Relaxed structures from a DFT study of these cases:
- tricarbonyl(cycloheptatriene)molybdenum adsorbed on a full inhibitor layer of pyridine (bound by pyridine → C5H4N* + ½ H2; 4.6 per nm²) on bare Mo(110)
- the reaction Mo(cht)(CO)3 → Mo(cht)(CO)2* + CO* (Mo(cht)(CO)3 = tricarbonyl(cycloheptatriene)molybdenum) at a full inhibitor layer of pyridine (bound by pyridine → C5H4N* + ½ H2; 4.6 per nm²) on bare Mo(110)
- the reaction [C5H4N]* + Mo(cht)(CO)3 → [C5H4N]Mo(cht)(CO)2* + CO (Mo(cht)(CO)3 = tricarbonyl(cycloheptatriene)molybdenum) at a full inhibitor layer of pyridine (bound by pyridine → C5H4N* + ½ H2; 4.6 per nm²) on bare Mo(110)
- tricarbonyl(cycloheptatriene)molybdenum adsorbed on a full inhibitor layer of pyridine (bound by pyridine → C5H4N* + ½ H2; 4.6 per nm²), less one molecule per cell, on bare Mo(110)
- the reaction Mo(cht)(CO)3 → Mo(cht)(CO)2* + CO* (Mo(cht)(CO)3 = tricarbonyl(cycloheptatriene)molybdenum) at a full inhibitor layer of pyridine (bound by pyridine → C5H4N* + ½ H2; 4.6 per nm²), less one molecule per cell, on bare Mo(110)

They can include metastable forms and reference structures, such as a clean host or a free molecule. Learned potentials proposed many of the starting structures, and made any amorphous part.

A slab (C40H32Mo89N6O3), relaxed in r2SCAN+rVV10 with the first 44 atoms held:
170
Lattice="12.9631 0 0 -6.1003 11.8623 0 0 0 30" pbc="T T F"
Mo 6.482 0 6
Mo 9.15 0.539 6
Mo 11.819 1.078 6
Mo 1.525 1.618 6
Mo 4.194 2.157 6
Mo 6.863 2.696 6
Mo 9.532 3.235 6
Mo -0.762 3.774 6
Mo 1.906 4.314 6
Mo 4.575 4.853 6
Mo 7.244 5.392 6
Mo -3.05 5.931 6
Mo -0.381 6.47 6
Mo 2.288 7.01 6
Mo 4.957 7.549 6
Mo 7.625 8.088 6
Mo -2.669 8.627 6
Mo 0 9.166 6
Mo 2.669 9.706 6
Mo 5.338 10.245 6
Mo -4.957 10.784 6
Mo -2.288 11.323 6
Mo 0 0 8.223
Mo 2.669 0.539 8.223
Mo 5.338 1.078 8.223
Mo 8.007 1.618 8.223
Mo 10.676 2.157 8.223
Mo 0.381 2.696 8.223
Mo 3.05 3.235 8.223
Mo 5.719 3.774 8.223
Mo 8.388 4.314 8.223
Mo -1.906 4.853 8.223
Mo 0.763 5.392 8.223
Mo 3.431 5.931 8.223
Mo 6.1 6.47 8.223
Mo 8.769 7.01 8.223
Mo -1.525 7.549 8.223
Mo 1.144 8.088 8.223
Mo 3.813 8.627 8.223
Mo 6.482 9.166 8.223
Mo -3.813 9.706 8.223
Mo -1.144 10.245 8.223
Mo 1.525 10.784 8.223
Mo 4.194 11.323 8.223
Mo 6.444 0.018 10.419
Mo 4.169 2.172 10.445
Mo 6.876 2.686 10.445
Mo 4.973 7.53 10.439
Mo 7.608 8.104 10.444
Mo -2.648 8.614 10.449
Mo 9.142 0.528 10.485
Mo 11.808 1.09 10.458
Mo 1.539 1.6 10.45
Mo 9.541 3.25 10.482
Mo -0.756 3.761 10.455
Mo 1.898 4.318 10.464
Mo 4.577 4.85 10.451
Mo 7.247 5.386 10.473
Mo 9.899 5.945 10.454
Mo -0.384 6.47 10.494
Mo 2.277 7.025 10.455
Mo 0.012 9.185 10.491
Mo 2.669 9.69 10.459
Mo 5.338 10.254 10.472
Mo -4.953 10.781 10.452
Mo -2.291 11.314 10.471
Mo 2.645 0.549 12.617
Mo 5.318 1.068 12.589
Mo 8.01 1.625 12.624
Mo 10.699 2.155 12.64
Mo 0.393 2.696 12.596
Mo 3.091 3.21 12.623
Mo 5.741 3.773 12.623
Mo 8.38 4.294 12.631
Mo 0.781 5.415 12.642
Mo 3.41 5.877 12.593
Mo 6.064 6.488 12.61
Mo 8.758 7.01 12.602
Mo -1.534 7.562 12.636
Mo 3.805 8.668 12.572
Mo 6.495 9.156 12.628
Mo -3.804 9.711 12.612
Mo -1.113 10.213 12.636
Mo 6.834 11.843 12.63
Mo -1.884 4.856 12.686
Mo 1.168 7.999 12.711
Mo 1.539 10.83 12.682
Mo 4.232 11.339 12.652
C 6.87 0.569 14.231
C 4.081 4.365 14.24
C -2.67 6.421 14.233
C 2.799 10.065 14.24
C 7.527 10.303 14.234
C -1.171 3.221 14.257
N -0.176 4.246 14.277
N 5.104 5.364 14.271
N 9.237 5.467 14.292
N -4.376 11.254 14.274
N -0.16 11.353 14.273
N 2.493 8.681 14.374
C 3.467 10.714 15.326
H 3.573 11.793 15.287
H 1.023 5.509 15.425
H 6.34 6.573 15.441
H -1.42 7.703 15.427
C 3.015 7.998 15.446
H 3.043 0.501 15.451
C 7.233 1.159 15.485
H 10.617 1.931 15.519
H 7.918 2.002 15.456
C 11.355 2.727 15.525
H 2.832 3.122 15.485
C 3.618 3.873 15.503
H 7.924 4.381 15.49
C 0.284 4.718 15.492
C 8.72 5.117 15.524
C 5.576 5.803 15.496
H 2.797 6.935 15.465
C -2.23 6.983 15.468
H 6.279 9.037 15.456
C 7.102 9.747 15.481
H -1.3 10.062 15.454
C -0.607 10.896 15.504
C -3.844 11.616 15.5
C 3.897 10.011 16.426
C 3.695 8.617 16.463
C 6.76 0.697 16.677
C -1.14 3.22 16.709
C -0.171 4.252 16.683
C 4.127 4.309 16.694
C 5.137 5.306 16.682
C 9.161 5.657 16.693
C -2.77 6.626 16.671
C 7.681 10.092 16.668
C -4.249 11.064 16.673
C -0.229 11.453 16.682
O 0.424 7.802 16.808
H 4.386 10.521 17.247
H 4.05 8.02 17.293
H 7.059 1.159 17.61
H 3.771 3.896 17.631
H 0.218 4.689 17.593
H 8.708 5.335 17.623
H 5.57 5.682 17.602
H -2.411 7.077 17.589
H 7.35 9.643 17.597
H -0.621 11.05 17.607
H -3.771 11.372 17.595
H 11.465 2.822 17.652
C 0.578 8.011 17.933
H 3.32 6.534 18.985
H 1.732 4.797 19.162
O 2.125 11.083 19.27
C 1.672 10.038 19.472
H -0.496 5.434 19.705
C 2.646 6.592 19.832
O -1.807 9.949 19.838
Mo 0.841 8.3 19.864
C -0.84 9.309 19.867
C 1.707 5.433 20.047
C 0.295 5.917 20.267
H 3.772 8.2 20.618
C 2.9 7.572 20.772
H 2.04 4.813 20.89
C -0.096 6.706 21.333
H -1.158 6.768 21.546
C 2.058 7.968 21.86
C 0.727 7.581 22.112
H 2.451 8.744 22.506
H 0.232 8.097 22.925

A slab (C40H32Mo89N6O3), relaxed in r2SCAN+rVV10 with the first 44 atoms held:
170
Lattice="12.9631 0 0 -6.1003 11.8623 0 0 0 30" pbc="T T F"
Mo 6.482 0 6
Mo 9.15 0.539 6
Mo 11.819 1.078 6
Mo 1.525 1.618 6
Mo 4.194 2.157 6
Mo 6.863 2.696 6
Mo 9.532 3.235 6
Mo -0.762 3.774 6
Mo 1.906 4.314 6
Mo 4.575 4.853 6
Mo 7.244 5.392 6
Mo -3.05 5.931 6
Mo -0.381 6.47 6
Mo 2.288 7.01 6
Mo 4.957 7.549 6
Mo 7.625 8.088 6
Mo -2.669 8.627 6
Mo 0 9.166 6
Mo 2.669 9.706 6
Mo 5.338 10.245 6
Mo -4.957 10.784 6
Mo -2.288 11.323 6
Mo 0 0 8.223
Mo 2.669 0.539 8.223
Mo 5.338 1.078 8.223
Mo 8.007 1.618 8.223
Mo 10.676 2.157 8.223
Mo 0.381 2.696 8.223
Mo 3.05 3.235 8.223
Mo 5.719 3.774 8.223
Mo 8.388 4.314 8.223
Mo -1.906 4.853 8.223
Mo 0.763 5.392 8.223
Mo 3.431 5.931 8.223
Mo 6.1 6.47 8.223
Mo 8.769 7.01 8.223
Mo -1.525 7.549 8.223
Mo 1.144 8.088 8.223
Mo 3.813 8.627 8.223
Mo 6.482 9.166 8.223
Mo -3.813 9.706 8.223
Mo -1.144 10.245 8.223
Mo 1.525 10.784 8.223
Mo 4.194 11.323 8.223
Mo 6.444 0.013 10.418
Mo 1.538 1.598 10.446
Mo 4.174 2.172 10.435
Mo 6.88 2.684 10.434
Mo 4.576 4.851 10.448
Mo -3.068 5.966 10.418
Mo 4.972 7.525 10.442
Mo 7.605 8.112 10.44
Mo -2.649 8.625 10.447
Mo 9.14 0.522 10.492
Mo 11.802 1.094 10.465
Mo 9.544 3.253 10.48
Mo -0.745 3.775 10.462
Mo 1.9 4.317 10.48
Mo 7.249 5.39 10.46
Mo -0.388 6.469 10.508
Mo 2.269 7.013 10.474
Mo 0.012 9.177 10.496
Mo 2.667 9.683 10.462
Mo 5.336 10.256 10.473
Mo -4.956 10.79 10.454
Mo -2.288 11.318 10.467
Mo 2.641 0.564 12.606
Mo 5.325 1.054 12.581
Mo 8.012 1.611 12.618
Mo 10.678 2.11 12.631
Mo 0.365 2.738 12.599
Mo 3.115 3.211 12.62
Mo 5.764 3.765 12.59
Mo 8.397 4.288 12.609
Mo 3.417 5.857 12.632
Mo 6.079 6.487 12.601
Mo 8.761 7.014 12.578
Mo 3.81 8.655 12.574
Mo 6.503 9.163 12.622
Mo -3.79 9.711 12.61
Mo -1.114 10.206 12.639
Mo 6.84 11.856 12.634
Mo -1.944 4.853 12.677
Mo 0.837 5.416 12.735
Mo -1.515 7.532 12.656
Mo 1.177 7.999 12.734
Mo 1.547 10.822 12.692
Mo 4.233 11.333 12.659
C 6.888 0.515 14.232
C -1.123 3.61 14.219
C -2.656 6.482 14.245
C 2.817 10.079 14.245
C 7.555 10.268 14.229
C 4.239 4.248 14.251
N 5.093 5.395 14.26
N 9.308 5.466 14.252
N -4.483 11.349 14.267
N -0.279 11.43 14.275
N 0.197 4.113 14.39
N 2.52 8.69 14.38
H 10.244 2.513 15.193
C 11.278 2.843 15.289
C 3.535 10.721 15.305
H 3.638 11.802 15.276
H 2.679 0.835 15.447
H 8.026 4.267 15.383
H 6.23 6.733 15.386
H 2.872 6.938 15.44
C 3.105 7.998 15.416
H -1.699 10.436 15.44
C 7.249 1.137 15.472
H 8.059 1.86 15.45
H 3.473 2.677 15.505
C 4.059 3.588 15.508
C 8.773 5.052 15.462
C 5.604 5.85 15.463
C -2.324 7.063 15.509
H -1.597 7.871 15.502
H 6.448 8.886 15.454
C 7.16 9.706 15.482
C -0.895 11.165 15.489
C -4.085 11.842 15.498
C 0.842 3.899 15.582
H 1.803 4.389 15.674
C -0.986 2.593 16.443
C 3.853 8.607 16.392
C 4.039 10.003 16.365
C 6.604 0.871 16.645
C 0.302 3.153 16.594
H 0.106 8.778 16.645
C -0.55 11.781 16.649
C 4.601 4.045 16.677
C 5.385 5.225 16.651
C 9.128 5.598 16.652
C -2.887 6.651 16.681
C 7.63 10.171 16.676
C -4.461 11.287 16.678
H 0.037 6.422 16.912
H 11.537 2.005 17.24
H 4.255 8.003 17.196
H 4.584 10.501 17.158
C 0.72 8.343 17.429
H 0.868 3.008 17.506
H 5.84 5.623 17.549
H 6.884 1.386 17.557
H 4.457 3.498 17.602
H 8.671 5.232 17.563
C 0.698 6.971 17.575
H -2.62 7.125 17.616
H 7.336 9.706 17.609
H -1.092 11.537 17.554
H -4.085 11.7 17.604
H 2.72 6.261 17.846
H 1.277 10.334 17.96
H 1.454 5.119 18.267
C 1.733 6.171 18.323
C 1.356 9.302 18.281
O -2.672 9.795 18.919
C -1.735 9.145 19.133
C 1.963 9.084 19.525
Mo -0.163 8.072 19.598
C -1.302 6.466 19.819
C 1.786 6.578 19.774
O -1.926 5.5 19.911
H 2.282 9.971 20.06
C 2.09 7.843 20.234
H 1.799 5.783 20.511
H 2.336 7.942 21.286
C -0.594 8.651 21.433
O -0.88 9.019 22.489

A slab (C30H24Mo88N6), relaxed in r2SCAN+rVV10 with the first 44 atoms held:
148
Lattice="12.9631 0 0 -6.1003 11.8623 0 0 0 25" pbc="T T F"
Mo 6.482 0 6
Mo 9.15 0.539 6
Mo 11.819 1.078 6
Mo 1.525 1.618 6
Mo 4.194 2.157 6
Mo 6.863 2.696 6
Mo 9.532 3.235 6
Mo -0.762 3.774 6
Mo 1.906 4.314 6
Mo 4.575 4.853 6
Mo 7.244 5.392 6
Mo -3.05 5.931 6
Mo -0.381 6.47 6
Mo 2.288 7.01 6
Mo 4.957 7.549 6
Mo 7.625 8.088 6
Mo -2.669 8.627 6
Mo 0 9.166 6
Mo 2.669 9.706 6
Mo 5.338 10.245 6
Mo -4.957 10.784 6
Mo -2.288 11.323 6
Mo 0 0 8.223
Mo 2.669 0.539 8.223
Mo 5.338 1.078 8.223
Mo 8.007 1.618 8.223
Mo 10.676 2.157 8.223
Mo 0.381 2.696 8.223
Mo 3.05 3.235 8.223
Mo 5.719 3.774 8.223
Mo 8.388 4.314 8.223
Mo -1.906 4.853 8.223
Mo 0.763 5.392 8.223
Mo 3.431 5.931 8.223
Mo 6.1 6.47 8.223
Mo 8.769 7.01 8.223
Mo -1.525 7.549 8.223
Mo 1.144 8.088 8.223
Mo 3.813 8.627 8.223
Mo 6.482 9.166 8.223
Mo -3.813 9.706 8.223
Mo -1.144 10.245 8.223
Mo 1.525 10.784 8.223
Mo 4.194 11.323 8.223
Mo 6.449 0.012 10.421
Mo 1.541 1.6 10.447
Mo 4.175 2.17 10.441
Mo 6.878 2.687 10.438
Mo 9.893 5.966 10.42
Mo 4.971 7.528 10.446
Mo -2.652 8.618 10.449
Mo 9.144 0.529 10.49
Mo 11.806 1.095 10.464
Mo 9.541 3.249 10.477
Mo -0.748 3.77 10.456
Mo 1.9 4.314 10.478
Mo 4.575 4.854 10.451
Mo 7.253 5.395 10.464
Mo -0.39 6.463 10.494
Mo 2.268 7.016 10.466
Mo 7.606 8.115 10.45
Mo 0.01 9.178 10.489
Mo 2.671 9.682 10.459
Mo 5.335 10.258 10.473
Mo -4.955 10.788 10.453
Mo -2.291 11.311 10.471
Mo 12.934 0.003 12.627
Mo 2.644 0.566 12.607
Mo 5.325 1.059 12.586
Mo 8.009 1.62 12.626
Mo 10.678 2.11 12.637
Mo 0.369 2.734 12.6
Mo 3.118 3.212 12.626
Mo 5.761 3.77 12.593
Mo 8.391 4.292 12.614
Mo 3.417 5.867 12.628
Mo 6.079 6.491 12.609
Mo 8.768 7.017 12.607
Mo -1.528 7.541 12.647
Mo 3.803 8.669 12.591
Mo 6.498 9.161 12.629
Mo -3.805 9.711 12.632
Mo -1.119 10.218 12.628
Mo 4.223 11.332 12.645
Mo -1.943 4.841 12.657
Mo 0.832 5.418 12.713
Mo 1.15 8.007 12.696
Mo 1.55 10.833 12.68
C 6.869 0.559 14.236
C -1.12 3.607 14.218
C 2.833 10.061 14.25
C 7.481 10.341 14.234
C 4.236 4.26 14.254
N 5.018 5.458 14.268
N 9.279 5.516 14.256
C -2.561 6.398 14.252
N -4.389 11.262 14.26
N -0.163 11.342 14.273
N 0.194 4.132 14.377
N 2.401 8.706 14.369
H 10.262 2.52 15.228
C 11.286 2.881 15.319
H 3.74 11.708 15.329
H 3.055 0.49 15.424
H 7.843 4.508 15.386
H 5.994 6.912 15.4
H -1.298 10.04 15.445
C 3.456 10.66 15.39
C 7.227 1.146 15.493
H 7.897 2.001 15.468
H 3.512 2.671 15.513
C 4.061 3.607 15.515
C 8.718 5.145 15.467
C 5.452 5.974 15.475
C -2.056 6.809 15.527
H -1.183 7.456 15.527
C 2.637 8.028 15.543
H 6.096 9.256 15.479
C 6.952 9.925 15.496
C -0.607 10.875 15.501
C -3.894 11.679 15.485
C 0.83 3.993 15.585
H 2.275 7.006 15.555
H 1.788 4.491 15.657
C -0.987 2.707 16.492
C 3.661 9.958 16.549
C 0.287 3.304 16.633
C 3.241 8.608 16.622
C 6.759 0.674 16.683
C 4.559 4.109 16.686
C 5.26 5.34 16.663
C 9.216 5.546 16.665
C -2.611 6.396 16.702
C 7.455 10.37 16.683
C -4.412 11.271 16.671
C -0.223 11.423 16.682
H 11.534 2.156 17.313
H 4.132 10.433 17.401
H 3.381 8.025 17.523
H 7.046 1.145 17.616
H 0.839 3.237 17.562
H 4.427 3.568 17.616
H 8.731 5.215 17.574
H 5.657 5.784 17.567
H 7.018 10.047 17.621
H -0.607 11.007 17.605
H -3.98 11.645 17.591
H -2.193 6.711 17.65

A slab (C30H24Mo88N6), relaxed in r2SCAN+rVV10 with the first 44 atoms held:
148
Lattice="12.9631 0 0 -6.1003 11.8623 0 0 0 25" pbc="T T F"
Mo 6.482 0 6
Mo 9.15 0.539 6
Mo 11.819 1.078 6
Mo 1.525 1.618 6
Mo 4.194 2.157 6
Mo 6.863 2.696 6
Mo 9.532 3.235 6
Mo -0.762 3.774 6
Mo 1.906 4.314 6
Mo 4.575 4.853 6
Mo 7.244 5.392 6
Mo -3.05 5.931 6
Mo -0.381 6.47 6
Mo 2.288 7.01 6
Mo 4.957 7.549 6
Mo 7.625 8.088 6
Mo -2.669 8.627 6
Mo 0 9.166 6
Mo 2.669 9.706 6
Mo 5.338 10.245 6
Mo -4.957 10.784 6
Mo -2.288 11.323 6
Mo 0 0 8.223
Mo 2.669 0.539 8.223
Mo 5.338 1.078 8.223
Mo 8.007 1.618 8.223
Mo 10.676 2.157 8.223
Mo 0.381 2.696 8.223
Mo 3.05 3.235 8.223
Mo 5.719 3.774 8.223
Mo 8.388 4.314 8.223
Mo -1.906 4.853 8.223
Mo 0.763 5.392 8.223
Mo 3.431 5.931 8.223
Mo 6.1 6.47 8.223
Mo 8.769 7.01 8.223
Mo -1.525 7.549 8.223
Mo 1.144 8.088 8.223
Mo 3.813 8.627 8.223
Mo 6.482 9.166 8.223
Mo -3.813 9.706 8.223
Mo -1.144 10.245 8.223
Mo 1.525 10.784 8.223
Mo 4.194 11.323 8.223
Mo 6.47 0.004 10.448
Mo 1.538 1.606 10.438
Mo 4.189 2.189 10.426
Mo 6.887 2.691 10.446
Mo 4.973 7.533 10.446
Mo -2.639 8.615 10.442
Mo 2.674 9.67 10.442
Mo 9.135 0.528 10.477
Mo 11.821 1.087 10.462
Mo 9.543 3.244 10.488
Mo -0.757 3.763 10.453
Mo 1.895 4.317 10.465
Mo 4.577 4.854 10.455
Mo 7.246 5.385 10.472
Mo 9.902 5.945 10.462
Mo -0.383 6.466 10.489
Mo 2.282 7.019 10.453
Mo 7.627 8.104 10.458
Mo 0.016 9.188 10.506
Mo 5.329 10.241 10.455
Mo -4.956 10.771 10.469
Mo -2.289 11.313 10.461
Mo 2.638 0.59 12.537
Mo 5.355 1.099 12.555
Mo 8.006 1.661 12.646
Mo 10.694 2.147 12.646
Mo 0.405 2.664 12.613
Mo 3.102 3.23 12.618
Mo 5.748 3.777 12.621
Mo 8.398 4.298 12.643
Mo 0.767 5.376 12.633
Mo 3.393 5.902 12.586
Mo 6.078 6.498 12.619
Mo 8.74 7.016 12.592
Mo 3.799 8.678 12.619
Mo 6.376 9.169 12.622
Mo 4.158 11.356 12.57
Mo -6.076 11.832 12.642
Mo -1.879 4.838 12.68
Mo -1.56 7.545 12.65
Mo 1.107 8.03 12.662
Mo -3.777 9.764 12.681
Mo -1.261 10.266 12.678
Mo 1.592 10.771 12.744
C 6.801 0.216 14.229
C 4.108 4.374 14.238
C -1.145 3.183 14.265
N -0.169 4.225 14.282
N 5.177 5.322 14.267
N 9.297 5.432 14.305
C -2.646 6.425 14.251
N -0.671 11.657 14.297
N 2.634 8.486 14.423
C 6.993 10.288 14.438
C 1.593 9.408 14.485
N -4.649 9.91 14.628
H 3.767 7.005 15.339
H -2.481 11.729 15.333
C 4.651 0.203 15.366
C 7.314 0.948 15.35
H 8.376 1.179 15.359
H 1.076 5.457 15.422
H 6.513 6.433 15.423
H 5.193 10.915 15.417
H 10.722 1.824 15.525
C 11.441 2.639 15.531
H 2.832 3.167 15.491
C 3.644 3.889 15.502
H 8.082 4.222 15.488
C 0.341 4.66 15.491
C 8.847 4.993 15.532
C 5.711 5.704 15.486
C -2.15 6.912 15.497
H -1.354 7.653 15.467
C 2.922 7.662 15.481
C 6.23 10.63 15.566
C 0.824 9.399 15.688
H -0.023 10.063 15.765
H -3.118 9.425 15.932
C -4.138 9.786 15.867
C 5.159 0.907 16.421
C 6.523 1.281 16.424
C -1.004 3.092 16.711
C -0.047 4.136 16.683
C 4.185 4.297 16.688
C 5.253 5.23 16.675
C 9.328 5.472 16.711
C -2.625 6.463 16.698
C 2.236 7.716 16.659
C 1.145 8.603 16.76
C 6.78 10.584 16.843
C -4.872 10.129 16.99
H 4.504 1.168 17.242
H 6.94 1.818 17.268
H 2.534 7.073 17.478
H 3.811 3.905 17.627
H 0.394 4.524 17.594
H 8.935 5.079 17.64
H 5.71 5.581 17.592
H -2.225 6.853 17.627
H -1.309 2.652 17.652
H 0.56 8.655 17.672
H 6.192 10.865 17.709
H -4.414 10.039 17.967

A slab (C40H32Mo89N6O3), relaxed in r2SCAN+rVV10 with the first 44 atoms held:
170
Lattice="12.9631 0 0 -6.1003 11.8623 0 0 0 30" pbc="T T F"
Mo 6.482 0 6
Mo 9.15 0.539 6
Mo 11.819 1.078 6
Mo 1.525 1.618 6
Mo 4.194 2.157 6
Mo 6.863 2.696 6
Mo 9.532 3.235 6
Mo -0.762 3.774 6
Mo 1.906 4.314 6
Mo 4.575 4.853 6
Mo 7.244 5.392 6
Mo -3.05 5.931 6
Mo -0.381 6.47 6
Mo 2.288 7.01 6
Mo 4.957 7.549 6
Mo 7.625 8.088 6
Mo -2.669 8.627 6
Mo 0 9.166 6
Mo 2.669 9.706 6
Mo 5.338 10.245 6
Mo -4.957 10.784 6
Mo -2.288 11.323 6
Mo 0 0 8.223
Mo 2.669 0.539 8.223
Mo 5.338 1.078 8.223
Mo 8.007 1.618 8.223
Mo 10.676 2.157 8.223
Mo 0.381 2.696 8.223
Mo 3.05 3.235 8.223
Mo 5.719 3.774 8.223
Mo 8.388 4.314 8.223
Mo -1.906 4.853 8.223
Mo 0.763 5.392 8.223
Mo 3.431 5.931 8.223
Mo 6.1 6.47 8.223
Mo 8.769 7.01 8.223
Mo -1.525 7.549 8.223
Mo 1.144 8.088 8.223
Mo 3.813 8.627 8.223
Mo 6.482 9.166 8.223
Mo -3.813 9.706 8.223
Mo -1.144 10.245 8.223
Mo 1.525 10.784 8.223
Mo 4.194 11.323 8.223
Mo 6.463 0.009 10.443
Mo 4.175 2.172 10.424
Mo 6.869 2.691 10.429
Mo -0.755 3.767 10.423
Mo 1.885 4.304 10.449
Mo 4.568 4.85 10.433
Mo -3.04 5.955 10.426
Mo 2.311 7.033 10.445
Mo 7.64 8.079 10.43
Mo 5.315 10.217 10.443
Mo -4.962 10.732 10.436
Mo 9.108 0.57 10.474
Mo 11.788 1.083 10.512
Mo 1.515 1.568 10.468
Mo 9.536 3.256 10.485
Mo 7.245 5.38 10.458
Mo -0.371 6.49 10.465
Mo 4.992 7.562 10.474
Mo -2.649 8.617 10.462
Mo 0.034 9.19 10.491
Mo 2.701 9.705 10.48
Mo -2.301 11.304 10.468
Mo 2.542 0.589 12.591
Mo 5.386 1.106 12.559
Mo 3.097 3.253 12.587
Mo 5.731 3.749 12.589
Mo 8.391 4.34 12.571
Mo -1.834 4.89 12.62
Mo 0.812 5.424 12.599
Mo 3.424 5.912 12.569
Mo 6.089 6.383 12.591
Mo 8.768 6.99 12.572
Mo -1.536 7.546 12.638
Mo 1.138 8.045 12.643
Mo -1.254 10.253 12.61
Mo 7.958 1.626 12.664
Mo 10.726 2.313 12.745
Mo 0.393 2.716 12.69
Mo 3.837 8.642 12.711
Mo -3.778 9.698 12.732
Mo 6.78 11.711 12.653
Mo 6.684 9.018 12.759
Mo 1.53 10.762 12.795
Mo 4.07 11.439 12.751
C 0.68 1.124 14.096
C 5.419 10.455 14.095
C 4.087 4.317 14.222
C -2.591 6.368 14.228
N -0.911 11.631 14.247
C 6.577 0.11 14.316
C 10.009 1.021 14.32
N 0.132 4.353 14.313
N 5.192 5.212 14.279
N 9.295 5.436 14.263
O 5.227 9.114 14.26
O 9.197 2.07 14.375
C -1.07 3.615 14.384
N 2.572 8.44 14.448
C 1.53 9.357 14.504
C 7.973 8.966 14.67
N -3.787 9.579 14.849
H 3.252 0.08 15.001
C 4.305 0.286 15.186
Mo 11.586 0.205 15.259
H 1.663 5.374 15.262
O 0.591 1.157 15.373
H 2.8 3.064 15.423
H 8.067 4.215 15.418
C 0.792 4.758 15.441
H 3.761 7.016 15.394
C 3.621 3.776 15.461
C 8.844 4.971 15.474
C 5.769 5.472 15.502
H 6.657 6.084 15.461
C -2.046 6.774 15.479
H -1.194 7.452 15.467
C 2.902 7.663 15.528
C 6.999 0.653 15.57
H 8.054 0.758 15.731
C -1.511 3.314 15.703
H 6.423 7.915 15.705
C 0.759 9.349 15.704
H 10.496 2.84 15.826
C 7.399 8.358 15.798
H -0.097 10.005 15.765
C -3.154 9.587 16.027
H -2.174 10.04 16.049
C 4.732 0.868 16.342
H 3.14 10.77 16.397
C 6.124 0.996 16.565
H 5.238 9.5 16.566
C 4.169 4.12 16.664
C 0.368 4.436 16.694
C 5.286 4.989 16.68
C 9.36 5.39 16.664
C -2.531 6.306 16.668
C 2.222 7.732 16.708
H 9.283 1.339 16.826
C -0.81 3.692 16.82
C 1.098 8.582 16.79
C 4.021 11.256 16.808
C 5.223 10.53 16.895
H 7.318 10.666 16.854
C 8.01 8.419 17.042
C 10.153 0.774 17.145
H 4 1.198 17.066
C -3.724 9.054 17.166
C 6.443 11.203 17.192
H 6.498 1.378 17.508
H 2.545 7.127 17.546
H 3.783 3.701 17.586
H 0.927 4.781 17.554
H 8.969 4.974 17.584
H 5.79 5.25 17.602
H -2.081 6.618 17.603
H 0.514 8.635 17.702
H -1.193 3.456 17.801
H 7.515 7.995 17.908
H -3.201 9.119 18.112
C -0.091 0.307 18.225
H 0.965 0.334 18.484
C 10.61 1.275 18.509
H 10.301 2.322 18.619
C 12.048 1.147 18.858
H 10.009 0.738 19.261
H -0.523 1.798 19.634
